Relaxed structures: F-43m TiPtSn(110) on F-43m InP(110)

1 cell of TiPtSn(110) on 1 of InP(110), with [1-10] along [1-10]; the film is strained by −4.7% and −4.7% in the plane and +4.3% along its normal. The learned potential PET-MAD placed the film on the substrate, for up to three pairs of terminations. DFT then relaxed up to 6 Å on each side of the interface, with the rest of the substrate held and the rest of the film rigid, and the same atoms of each slab alone.

The strained slab of F-43m TiPtSn(110) alone (11 Pt, 11 Sn and 11 Ti atoms), relaxed in r2SCAN+rVV10:
33
Lattice="4.162 0 0 0 5.886 0 0 0 38.4" pbc="T T F"
Sn 2.099 3.02 7.457
Pt 0.019 1.345 7.98
Ti 2.1 5.76 7.989
Ti 0.02 2.683 10.074
Pt 2.101 4.164 10.075
Sn 0.02 5.701 10.145
Pt 0.02 1.215 12.389
Sn 2.101 2.783 12.36
Ti 2.101 5.628 12.386
Ti 0.019 2.68 14.645
Pt 2.102 4.157 14.645
Sn 0.02 5.714 14.646
Pt 0.021 1.214 16.923
Sn 2.101 2.771 16.924
Ti 2.1 5.623 16.923
Ti 0.019 2.68 19.201
Pt 2.102 4.157 19.201
Sn 0.02 5.714 19.202
Pt 0.021 1.214 21.479
Sn 2.101 2.771 21.48
Ti 2.1 5.623 21.479
Ti 0.019 2.68 23.757
Pt 2.102 4.157 23.757
Sn 0.02 5.714 23.758
Pt 0.019 1.22 26.02
Sn 2.101 2.776 26.033
Ti 2.101 5.626 26.005
Ti 0.02 2.693 28.33
Pt 2.1 4.153 28.304
Sn 0.019 5.693 28.253
Pt 0.019 1.34 30.43
Ti 2.1 5.782 30.431
Sn 2.097 3.004 30.881
